Relaxed surfaces of NdTaO4 (P21/c)

Miller indices refer to the conventional cell with roughly a = 7.6 Å, b = 5.5 Å, c = 7.7 Å, beta = 100.2°. A slab's termination, or an adsorbate's site, needn't be the most stable one. Unless it was free, the lattice is the bulk crystal's, which may come from another functional.

A (100) slab (8 Nd, 32 O and 8 Ta atoms), relaxed in r2SCAN:
48
Lattice="5.4881 0 0 0 7.7193 0 0 0 28.774" pbc="T T F"
O 2.771 2.048 7.822
O 5.461 5.908 7.822
O 0.025 2.375 8.18
O 2.719 6.235 8.18
Nd 1.262 0.327 8.356
Nd 1.482 4.187 8.356
Ta 4.008 2.135 9.3
Ta 4.224 5.994 9.3
O 4.624 0.207 9.39
O 3.609 4.067 9.39
O 2.234 1.435 10.237
O 0.51 5.295 10.237
O 4.982 2.361 11.065
O 3.25 6.22 11.065
Ta 1.252 1.767 11.912
O 1.92 3.649 11.877
Ta 1.492 5.627 11.912
O 0.824 7.509 11.877
O 2.683 1.45 13.143
O 0.061 5.309 13.143
Nd 3.976 3.547 13.223
Nd 4.256 7.406 13.223
O 0.072 1.813 13.526
O 2.672 5.673 13.526
O 2.816 3.371 15.248
O 5.416 7.231 15.248
Nd 1.232 1.638 15.551
O 5.427 3.734 15.631
Nd 1.512 5.497 15.551
O 2.805 7.594 15.631
O 4.665 1.535 16.897
Ta 3.997 3.417 16.862
O 3.568 5.395 16.897
Ta 4.236 7.276 16.862
O 2.238 2.824 17.709
O 0.506 6.683 17.709
O 4.978 3.749 18.537
O 3.254 7.609 18.537
O 0.864 1.118 19.384
O 1.88 4.977 19.384
Ta 1.264 3.05 19.474
Ta 1.48 6.909 19.474
Nd 4.226 0.997 20.418
Nd 4.006 4.857 20.418
O 2.769 2.809 20.594
O 5.463 6.669 20.594
O 0.027 3.136 20.952
O 2.717 6.995 20.952

A (012) slab (16 Nd, 64 O and 16 Ta atoms), relaxed in r2SCAN:
96
Lattice="7.6182 0 0 -1.3422 13.3515 0 0 0 28.2547" pbc="T T F"
O 2.047 0.863 7.886
O 2.934 3.642 8.294
O 1.814 10.39 8.503
O 6.566 9.628 8.647
O 6.419 4.696 8.684
O 4.718 7.078 8.704
O 5.215 0.657 9.004
Ta 1.734 2.32 8.966
O 0.132 7.146 9.173
Nd 1.939 12.693 9.168
Ta 0.611 9.142 9.255
Nd 5.056 2.998 9.43
Nd 2.532 5.902 9.394
O -0.116 1.729 9.457
Nd 4.379 9.341 9.564
Ta 6.067 6.198 9.676
O 2.377 8.167 9.921
O 4.335 11.702 10.048
Ta 5.391 13.318 10.035
O 2.871 1.646 10.247
O 1.262 3.959 10.306
O 4.435 5.153 10.431
O -0.508 12.424 10.363
O 5.771 7.984 11.044
O 0.505 9.8 11.009
O 6.8 5.37 11.542
O 1.813 12.493 11.495
O 2.044 6.027 11.743
O 6.387 0.349 11.808
O 5.018 2.76 11.775
O 3.819 9.585 11.971
Ta 0.845 4.547 12.054
Ta 0.157 11.521 12.139
Nd 1.915 8.315 12.334
Nd 2.512 1.441 12.567
O 0.186 2.649 12.584
O 6.092 10.627 12.6
Nd 3.726 11.814 12.635
Nd 4.417 4.984 12.759
Ta 5.483 8.676 12.771
O 2.485 3.722 13.03
Ta 6.071 1.991 13.16
O 4.237 7.305 13.281
O 1.383 10.595 13.295
O -0.128 12.918 13.405
O -0.495 7.954 13.507
O 4.478 0.815 13.576
O 0.558 5.331 14.005
O 5.718 3.509 14.249
O 6.771 0.886 14.748
O 1.798 8.025 14.679
O 5.061 9.274 14.85
O 2.038 1.534 14.974
O 3.55 11.597 14.96
Ta 0.205 6.849 15.095
O 3.791 5.117 15.225
Ta 0.793 0.164 15.484
Nd 1.859 3.856 15.496
Nd 1.208 10.377 15.62
O 6.09 6.191 15.671
Nd 3.764 7.399 15.688
O -1.158 11.564 15.655
Nd 4.361 0.525 15.921
Ta 4.776 10.67 16.116
Ta 5.431 4.293 16.201
O 1.114 12.607 16.284
O -0.111 8.49 16.447
O 4.232 2.812 16.512
O 1.258 6.08 16.48
O 7.094 3.47 16.713
O 3.12 9.698 16.759
O 0.505 0.856 17.211
O 4.429 12.392 17.245
O 1.841 3.686 17.824
O 5.014 4.881 17.948
O 5.442 9.768 17.892
O 3.405 7.194 18.007
Ta -0.457 8.874 18.22
O 0.599 10.489 18.207
O 3.899 0.673 18.334
Ta 0.209 2.642 18.579
Nd 0.555 12.85 18.691
Nd 1.22 5.841 18.825
O 6.392 7.111 18.798
Nd 3.744 2.938 18.86
Ta 4.323 13.049 18.999
O 6.144 1.694 19.082
Nd 2.994 9.498 19.086
Ta 4.542 6.52 19.289
O 1.061 8.182 19.251
O 1.558 1.762 19.551
O -0.143 4.144 19.571
O 5.985 12.563 19.607
O 3.12 11.801 19.751
O 3.342 5.198 19.961
O 4.229 7.977 20.369

A (10-2) slab (12 Nd, 48 O and 12 Ta atoms), relaxed in r2SCAN:
72
Lattice="5.4881 0 0 0 15.8377 0 0 0 26.0905" pbc="T T F"
O 2.248 6.562 7.717
O 0.496 14.481 7.717
Nd 3.944 5.054 8.327
Nd 4.288 12.972 8.327
O 2.64 3.246 8.648
O 0.104 11.165 8.648
O 2.464 0.55 8.711
O 0.281 8.469 8.711
O 5.21 3.043 8.975
O 3.022 10.961 8.975
Ta 1.587 7.201 9.305
Ta 1.157 15.12 9.305
Ta 3.796 1.869 9.398
Ta 4.436 9.788 9.398
O 0.178 5.839 9.671
O 2.566 13.758 9.671
O 5.019 0.345 9.81
O 3.213 8.264 9.81
O 2.768 5.671 10.195
O 5.464 13.59 10.195
Nd 1.322 3.823 10.657
Nd 1.422 11.742 10.657
O 3.357 2.391 11.107
O 4.875 10.31 11.107
O 0.917 7.864 11.355
O 1.827 15.783 11.355
Nd 4.337 6.635 11.68
Nd 3.895 14.554 11.68
O 5.245 4.614 12.258
O 2.987 12.533 12.258
O 0.324 2.122 12.424
O 2.42 10.041 12.424
O 2.614 4.277 12.748
O 0.13 12.196 12.748
Ta 4.093 3.127 13.022
Ta 4.139 11.046 13.022
Ta 1.349 0.579 13.069
Ta 1.395 8.498 13.069
O 2.874 7.348 13.342
O 5.358 15.267 13.342
O 3.068 1.585 13.667
O 5.164 9.504 13.667
O 0.243 7.011 13.832
O 2.501 14.93 13.832
Nd 1.151 4.991 14.41
Nd 1.593 12.91 14.41
O 4.571 3.762 14.735
O 3.661 11.68 14.735
O 0.613 1.315 14.983
O 2.131 9.234 14.983
Nd 4.166 7.803 15.434
Nd 4.066 15.722 15.434
O 2.72 5.955 15.895
O 0.024 13.874 15.895
O 2.275 3.362 16.281
O 0.469 11.28 16.281
O 5.31 5.786 16.42
O 2.922 13.705 16.42
Ta 1.052 1.838 16.692
Ta 1.692 9.757 16.692
Ta 3.901 4.424 16.786
Ta 4.331 12.343 16.786
O 2.466 0.664 17.115
O 0.278 8.583 17.115
O 5.384 0.461 17.443
O 5.208 3.157 17.38
O 2.848 8.38 17.443
O 3.025 11.076 17.38
Nd 1.544 6.572 17.763
Nd 1.2 14.491 17.763
O 3.241 5.063 18.373
O 4.992 12.982 18.373

A (001) slab (8 Nd, 32 O and 8 Ta atoms), relaxed in r2SCAN:
48
Lattice="5.4881 0 0 0 7.6182 0 0 0 29.8685" pbc="T T F"
O 1.913 2.182 7.718
Nd 3.923 3.379 8.196
O 5.332 5.581 8.273
O 2.849 5.301 8.65
O 4.962 0.868 8.65
Ta 4.118 6.767 9.041
Ta 1.309 1.623 9.362
O 2.292 7.601 9.544
O 0.021 3.159 9.818
O 2.677 2.838 10.106
Nd 1.245 5.088 10.3
O 4.76 6.496 10.751
O 0.853 1.27 11.516
Nd 4.268 2.535 11.879
O 2.78 5.001 12.094
O 5.386 4.502 12.432
O 3.286 0.199 12.662
Ta 4.189 6.09 12.779
Ta 1.445 0.906 13.286
O 0.521 6.807 13.412
O 2.659 2.498 13.619
O 0.049 2.046 13.933
Nd 1.513 4.43 14.18
O 3.564 5.726 14.536
O 1.924 0.55 15.332
Nd 3.976 1.846 15.689
O 5.439 4.23 15.936
O 2.829 3.778 16.249
O 4.967 7.087 16.456
Ta 4.044 5.37 16.583
Ta 1.299 0.186 17.089
O 2.202 6.077 17.207
O 0.103 1.774 17.437
O 2.708 1.275 17.775
Nd 1.22 3.741 17.99
O 4.635 5.006 18.353
O 0.728 7.398 19.118
Nd 4.243 1.188 19.569
O 2.811 3.438 19.763
O 5.467 3.117 20.05
O 3.197 6.293 20.324
Ta 4.179 4.652 20.506
Ta 1.37 7.127 20.827
O 2.639 0.975 21.219
O 0.527 5.408 21.218
O 0.156 0.695 21.596
Nd 1.565 2.897 21.672
O 3.575 4.094 22.15

A (100) slab (12 Nd, 48 O and 12 Ta atoms), relaxed in r2SCAN with the first 28 atoms held:
72
Lattice="5.4881 0 0 0 7.7193 0 0 0 36.2761" pbc="T T F"
O 0.08 1.818 13.512
O 2.664 5.678 13.512
O 2.824 3.366 15.262
O 5.408 7.226 15.262
Nd 1.224 1.645 15.524
Nd 1.52 5.505 15.524
O 5.439 3.743 15.653
O 2.793 7.603 15.653
O 4.664 1.537 16.885
Ta 4.015 3.468 16.897
O 3.569 5.397 16.885
Ta 4.217 7.327 16.897
O 2.243 2.803 17.697
O 0.501 6.662 17.697
O 4.987 3.706 18.579
O 3.245 7.566 18.579
O 0.825 1.112 19.391
Ta 1.271 3.041 19.379
O 1.92 4.972 19.391
Ta 1.473 6.901 19.379
O 2.695 2.766 20.623
O 0.049 6.625 20.623
Nd 4.264 1.004 20.752
Nd 3.968 4.864 20.752
O 0.08 3.143 21.014
O 2.664 7.003 21.014
O 5.408 0.831 22.764
O 2.824 4.691 22.764
O 2.771 2.048 7.81
O 5.461 5.908 7.81
O 0.025 2.374 8.167
O 2.719 6.233 8.167
Nd 1.262 0.326 8.342
Nd 1.482 4.186 8.342
Ta 4.01 2.134 9.289
Ta 4.223 5.994 9.289
O 4.625 0.205 9.378
O 3.608 4.064 9.378
O 2.236 1.43 10.224
O 0.508 5.289 10.224
O 4.989 2.359 11.049
O 3.243 6.218 11.049
Ta 1.256 1.769 11.895
O 1.925 3.646 11.87
Ta 1.488 5.628 11.895
O 0.819 7.506 11.87
O 2.684 1.442 13.134
O 0.06 5.301 13.134
Nd 3.967 3.542 13.234
Nd 4.265 7.402 13.234
Nd 1.223 2.967 23.042
Nd 1.521 6.826 23.042
O 2.804 1.208 23.142
O 5.429 5.067 23.142
Ta 4.232 0.881 24.381
O 4.669 2.862 24.406
Ta 4 4.74 24.381
O 3.563 6.722 24.406
O 0.499 0.291 25.227
O 2.245 4.15 25.227
O 3.252 1.22 26.052
O 4.98 5.079 26.052
O 0.864 2.445 26.899
O 1.88 6.304 26.899
Ta 1.478 0.515 26.987
Ta 1.266 4.375 26.987
Nd 4.226 2.323 27.934
Nd 4.006 6.183 27.934
O 5.463 0.275 28.109
O 2.769 4.135 28.109
O 2.717 0.601 28.466
O 0.027 4.461 28.466

A (012) slab (24 Nd, 96 O and 24 Ta atoms), relaxed in r2SCAN with the first 48 atoms held:
144
Lattice="7.6182 0 0 -1.3422 13.3515 0 0 0 34.5041" pbc="T T F"
O 5.75 3.499 14.245
O 6.77 0.88 14.715
O 1.806 8.039 14.674
O 2.027 1.562 14.906
O 5.079 9.274 14.869
O 3.578 11.617 14.967
O 3.799 5.089 15.234
Ta 0.179 6.955 15.201
Ta 0.85 0.114 15.316
Nd 1.848 3.852 15.458
Nd 1.177 10.285 15.626
O 6.099 6.123 15.707
O 6.453 11.556 15.672
Nd 3.757 7.395 15.753
Nd 4.428 0.476 15.922
Ta 5.426 4.215 16.064
O 1.135 12.591 16.145
Ta 4.755 10.725 16.178
O 1.356 6.062 16.413
O 4.249 2.766 16.473
O -0.145 8.405 16.511
O 7.124 3.448 16.664
O 3.128 9.64 16.705
O 0.526 0.829 17.134
O 4.408 12.338 17.37
O 1.806 3.527 17.799
O 5.428 9.72 17.84
O 5.079 4.763 17.994
O 0.685 10.402 18.031
O 3.578 7.105 18.091
Ta 0.179 2.443 18.326
O 3.799 0.577 18.359
Ta -0.493 8.953 18.441
Nd 0.505 12.692 18.582
O 6.099 1.611 18.832
Nd 1.177 5.773 18.751
O 6.453 7.045 18.797
Nd 3.757 2.883 18.878
Nd 3.086 9.316 19.046
Ta 4.084 13.054 19.188
Ta 4.755 6.213 19.303
O 1.135 8.079 19.27
O 1.356 1.551 19.537
O -0.145 3.894 19.635
O 2.907 11.606 19.598
O 3.128 5.129 19.83
O 5.782 12.288 19.789
O -0.816 9.669 20.259
O 1.991 0.903 7.897
O 2.901 3.672 8.287
O 1.761 10.416 8.477
O 6.411 4.702 8.695
O 4.711 7.085 8.737
O 6.548 9.616 8.656
O 5.205 0.651 8.979
Ta 1.702 2.366 8.988
Nd 1.9 12.718 9.138
O 0.123 7.145 9.173
Ta 0.604 9.147 9.241
Nd 5.042 3.005 9.418
Nd 2.508 5.901 9.406
O -0.148 1.745 9.484
Nd 4.399 9.324 9.625
Ta 6.067 6.204 9.696
O 2.36 8.186 9.919
Ta 5.372 13.315 10.018
O 4.315 11.703 10.062
O 2.88 1.667 10.224
O -0.526 12.422 10.324
O 1.265 3.969 10.352
O 4.42 5.138 10.43
O 0.496 9.812 11.001
O 5.759 7.981 11.102
O 6.782 5.376 11.543
O 1.792 12.51 11.472
O 2.048 6.046 11.749
O 6.381 0.345 11.804
O 4.996 2.747 11.781
O 3.801 9.574 12.018
Ta 0.829 4.597 12.126
Ta 0.149 11.5 12.094
Nd 1.884 8.311 12.349
Nd 2.542 1.476 12.532
O 0.183 2.657 12.588
O 6.084 10.649 12.592
Nd 3.693 11.805 12.633
Nd 4.417 5.008 12.737
Ta 5.461 8.685 12.857
O 2.495 3.741 13.04
Ta 6.087 1.949 13.115
O 4.24 7.286 13.328
O 1.368 10.626 13.281
O -0.15 12.947 13.362
O -0.484 7.974 13.538
O 4.474 0.808 13.581
O 0.535 5.358 14.004
O 4.399 7.81 20.5
O 0.459 12.36 20.923
O 5.418 5.194 20.967
O 5.083 0.221 21.142
O 3.566 2.541 21.223
O 0.694 5.881 21.176
Ta 6.465 11.219 21.39
O 2.438 9.427 21.464
Ta 7.091 4.483 21.647
Nd 0.516 8.16 21.767
Nd 1.24 1.363 21.871
O 6.468 2.519 21.912
O 4.75 10.511 21.916
Nd 2.392 11.692 21.972
Nd 3.049 4.857 22.155
Ta 4.784 1.668 22.41
Ta 4.104 8.571 22.378
O 1.132 3.593 22.486
O -0.063 10.421 22.723
O 6.171 12.823 22.7
O 2.886 7.122 22.755
O 3.142 0.658 23.032
O 5.77 7.792 22.961
O 6.793 5.187 23.402
O 4.438 3.356 23.503
O 0.514 8.03 24.074
O 5.46 0.746 24.18
O 3.669 9.199 24.152
O 2.054 11.5 24.28
O 0.618 1.465 24.442
Ta 5.837 13.205 24.486
O 2.574 4.981 24.585
Ta 6.485 6.964 24.808
Nd 0.535 3.844 24.879
O 5.081 11.423 25.02
Nd 2.426 7.267 25.098
Nd -0.108 10.163 25.086
Ta 4.329 4.021 25.263
O 4.81 6.023 25.331
Nd 3.033 0.45 25.366
Ta 3.232 10.802 25.516
O -0.271 12.517 25.525
O 6.003 3.552 25.848
O 0.223 6.083 25.768
O 6.141 8.465 25.81
O 3.173 2.752 26.027
O 2.033 9.496 26.217
O 2.943 12.265 26.607
